Relaxed point defects in CuLiZnSiS4 (I-4)

Each is one defect in a periodic cell, named by the atoms that it adds and removes. Nearby atoms may have rearranged, and its site needn't be the most stable one. Unless it was free, the lattice is the bulk crystal's, which may come from another functional.

Ni in place of one Cu atom (Cu5Li6NiS24Si6Zn6, charge +1, atomic moments summing to 1.8 μB), loosely relaxed in r2SCAN:
48
Lattice="2.6471 -7.9414 -5.2582 2.6471 7.9414 -5.2582 7.9414 -2.6471 5.2582" pbc="T T T"
Ni 5.292 0.003 -10.34
Li 5.293 -2.65 -7.896
Zn 7.963 -0.026 -7.856
S 4.024 -4.046 -6.494
S 6.542 -1.231 -6.491
S 4.039 1.233 -6.504
Si 5.337 -5.247 -5.32
Cu 7.935 -2.649 -5.271
Si 5.286 0.004 -5.27
Cu 2.648 -2.638 -5.249
Si 10.591 0.003 -5.222
Si 5.282 5.299 -5.224
S 4.124 -6.521 -4.05
S 11.757 -4.063 -4.055
S 6.529 1.263 -4.063
S 6.523 -4.027 -4.037
S 4.066 -1.254 -4.043
S 9.348 -1.265 -4.044
S 4.049 4.028 -4.041
Zn 5.294 2.635 -2.658
Li 2.652 -5.279 -2.625
Li 7.948 -5.288 -2.646
Zn 5.299 -2.623 -2.638
Zn 10.552 -2.623 -2.604
Li 2.647 -0.007 -2.632
Li 7.922 -0.008 -2.647
Zn 10.55 2.649 -2.64
Li 7.951 5.285 -2.619
S 9.259 -9.195 -1.178
S 6.716 -6.724 -1.232
S 9.198 -3.885 -1.227
S 3.882 -3.829 -1.233
S 1.327 -1.381 -1.186
S 6.683 -1.416 -1.228
S 3.919 1.415 -1.238
S 9.197 1.393 -1.239
S 6.664 3.863 -1.239
Si 7.896 2.591 -0.055
Cu 5.29 -5.286 -0.021
Si 7.942 -2.645 -0.014
Cu 5.288 -0.009 -0.002
Cu 10.588 -0.016 -0.005
S 9.176 -6.668 1.235
S 6.703 -3.902 1.203
S 3.879 -1.383 1.231
S 9.183 -1.401 1.214
S 6.707 1.367 1.227
Zn 7.979 -0.006 2.61

Ni in place of one Cu atom (Cu5Li6NiS24Si6Zn6, atomic moments summing to 0.9 μB), relaxed in r2SCAN:
48
Lattice="2.6471 -7.9414 -5.2582 2.6471 7.9414 -5.2582 7.9414 -2.6471 5.2582" pbc="T T T"
Li 5.292 -2.632 -7.933
S 4.05 -4.051 -6.502
S 6.551 -1.225 -6.505
S 4.029 1.223 -6.503
Ni 2.647 -7.94 -5.257
Si 5.311 -5.285 -5.287
Cu 2.653 -2.65 -5.255
Cu 7.943 -2.643 -5.276
Si 5.291 -0.001 -5.281
Si 5.306 5.271 -5.249
S 4.073 -6.566 -4.098
S 11.808 -4.023 -4.094
S 6.527 1.252 -4.059
S 6.53 -4.03 -4.05
S 4.07 -1.259 -4.045
S 9.344 -1.25 -4.045
S 4.066 4.011 -4.043
Zn 5.295 -7.942 -2.658
Li 2.653 -5.313 -2.664
Zn 10.579 -2.65 -2.657
Li 7.945 -5.29 -2.642
Zn 5.298 -2.648 -2.64
Li 2.636 -0.022 -2.616
Li 7.924 -0.01 -2.638
Zn 5.297 2.628 -2.649
Zn 10.591 2.655 -2.603
Li 7.971 5.294 -2.599
S 9.219 -9.154 -1.168
S 6.679 -6.706 -1.243
S 3.907 -3.881 -1.239
S 9.206 -3.877 -1.23
S 1.381 -1.421 -1.168
S 6.681 -1.429 -1.224
S 3.918 1.413 -1.236
S 9.189 1.403 -1.233
S 6.672 3.858 -1.241
Si 7.926 -7.919 0.006
Cu 5.301 -5.291 -0.003
Si 7.944 -2.655 -0.004
Cu 5.29 -0.014 0.006
Cu 10.581 -0.017 -0.003
Si 7.926 2.628 -0.017
S 9.164 -6.664 1.229
S 6.718 -3.912 1.224
S 3.892 -1.412 1.234
S 9.17 -1.398 1.226
S 6.709 1.373 1.224
Zn 7.947 -0.005 2.641

Ni in place of one Cu atom (Cu15Li16NiS64Si16Zn16, charge -1), relaxed in r2SCAN:
128
Lattice="0 -10.5885 -10.5164 -10.5885 0 -10.5164 10.5885 0 -10.5164" pbc="T T T"
Li 0.003 -7.981 -28.951
S -1.264 -9.368 -27.506
S -4.072 -9.32 -25.067
S 1.231 -9.327 -25.065
S -1.234 -6.549 -25.071
Li -2.654 -10.585 -23.664
Zn -0.001 -7.936 -23.667
Li -2.641 -5.283 -23.652
Zn -5.308 -7.944 -23.649
S -6.687 -9.177 -22.258
S -1.39 -9.167 -22.255
S 3.91 -9.167 -22.257
S -3.905 -6.708 -22.251
S 1.388 -6.71 -22.255
S -1.387 -3.864 -22.258
Cu 0.001 -10.586 -21.045
Cu 5.307 -10.584 -21.043
Si -7.969 -7.97 -21.013
Si -2.649 -7.937 -21.028
Si 2.653 -7.937 -21.035
Cu -0.005 -5.283 -21.048
Si -2.618 -2.616 -21.012
S -9.23 -9.247 -19.866
S -1.357 -1.337 -19.867
S -3.878 -9.2 -19.812
S 1.42 -9.196 -19.813
S 6.723 -9.199 -19.813
S -6.717 -6.689 -19.806
S -1.421 -6.678 -19.81
S 3.881 -6.681 -19.815
S -3.873 -3.895 -19.804
S 1.409 -3.902 -19.812
Zn -7.981 -10.56 -18.452
Zn -2.608 -0.025 -18.453
Zn 2.651 -10.582 -18.4
Li -5.3 -7.941 -18.398
Li 0.001 -7.935 -18.402
Li 5.305 -7.948 -18.414
Zn -7.941 -5.31 -18.405
Zn -2.648 -5.274 -18.405
Zn 2.643 -5.28 -18.422
Li -5.29 -2.643 -18.396
Li -0.005 -2.606 -18.433
S -6.557 -9.369 -16.998
S -1.26 -9.357 -17.001
S 4.04 -9.353 -16.994
S -9.341 -6.532 -17.002
S -4.032 -6.518 -16.996
S 1.265 -6.516 -17.001
S 6.552 -6.523 -16.998
S -6.559 -4.067 -16.995
S -1.247 -4.053 -17
S 4.037 -4.065 -16.998
S -4.031 -1.217 -16.999
S 1.264 -1.22 -16.991
Si -5.295 -10.585 -15.773
Si 0.002 -10.586 -15.772
Cu -7.942 -7.944 -15.794
Cu -2.645 -7.94 -15.783
Cu 2.644 -7.939 -15.785
Cu 7.942 -7.944 -15.788
Si -5.294 -5.291 -15.774
Si -0.001 -5.294 -15.774
Si 5.297 -5.292 -15.774
Cu -2.646 -2.641 -15.792
Cu 2.649 -2.643 -15.788
Si -5.292 -0.002 -15.771
Si 0.002 0.001 -15.774
S 1.22 -9.32 -14.56
S -6.521 -6.557 -14.559
S -1.222 -6.554 -14.554
S 4.066 -6.549 -14.554
S -9.369 -4.029 -14.554
S -4.068 -4.027 -14.558
S 1.234 -4.035 -14.554
S 6.524 -4.034 -14.552
S 4.072 -1.264 -14.55
S -4.056 -9.337 -14.55
S -1.23 -1.257 -14.548
S -6.536 -1.245 -14.549
Li -7.942 -5.288 -13.152
Li -2.65 -5.297 -13.151
Li -2.607 -10.579 -13.118
Zn -0.03 -7.978 -13.1
Zn -5.276 -7.936 -13.146
Li 2.641 -5.302 -13.137
Zn -10.561 -2.606 -13.1
Zn -5.314 -2.648 -13.147
Zn 0.003 -2.649 -13.149
Zn 5.309 -2.641 -13.132
Li 2.653 0.001 -13.147
S -1.334 -9.234 -11.683
S -3.899 -6.713 -11.743
S 1.388 -6.721 -11.742
S -6.689 -3.873 -11.745
S -1.386 -3.876 -11.739
S 3.905 -3.878 -11.735
S -9.255 -1.355 -11.681
S -3.909 -1.42 -11.74
S 1.391 -1.417 -11.738
S 6.689 -1.408 -11.741
Si -2.613 -7.97 -10.539
Cu -5.294 -5.293 -10.549
Cu 0.005 -5.304 -10.53
Cu 5.295 -5.293 -10.514
Si -7.973 -2.617 -10.538
Si -2.649 -2.648 -10.519
Si 2.651 -2.647 -10.511
Cu -5.305 -0.003 -10.527
S -1.41 -6.683 -9.295
S -3.881 -3.904 -9.3
S 1.42 -3.905 -9.295
S -6.724 -1.384 -9.295
S -1.42 -1.386 -9.297
S 3.877 -1.383 -9.294
Zn -2.644 -5.306 -7.905
Li -0.003 -2.65 -7.886
Li -5.306 -2.639 -7.898
Zn -2.651 -0.001 -7.885
S -1.265 -4.071 -6.484
S -4.038 -1.234 -6.48
S 1.259 -1.228 -6.487
Si 0.003 -5.291 -5.257
Cu -2.643 -2.647 -5.269
Cu 2.644 -2.644 -5.266
S -1.221 -1.262 -4.045
Li 2.601 -0.005 -2.597
Ni 0.002 0.001 -0.015
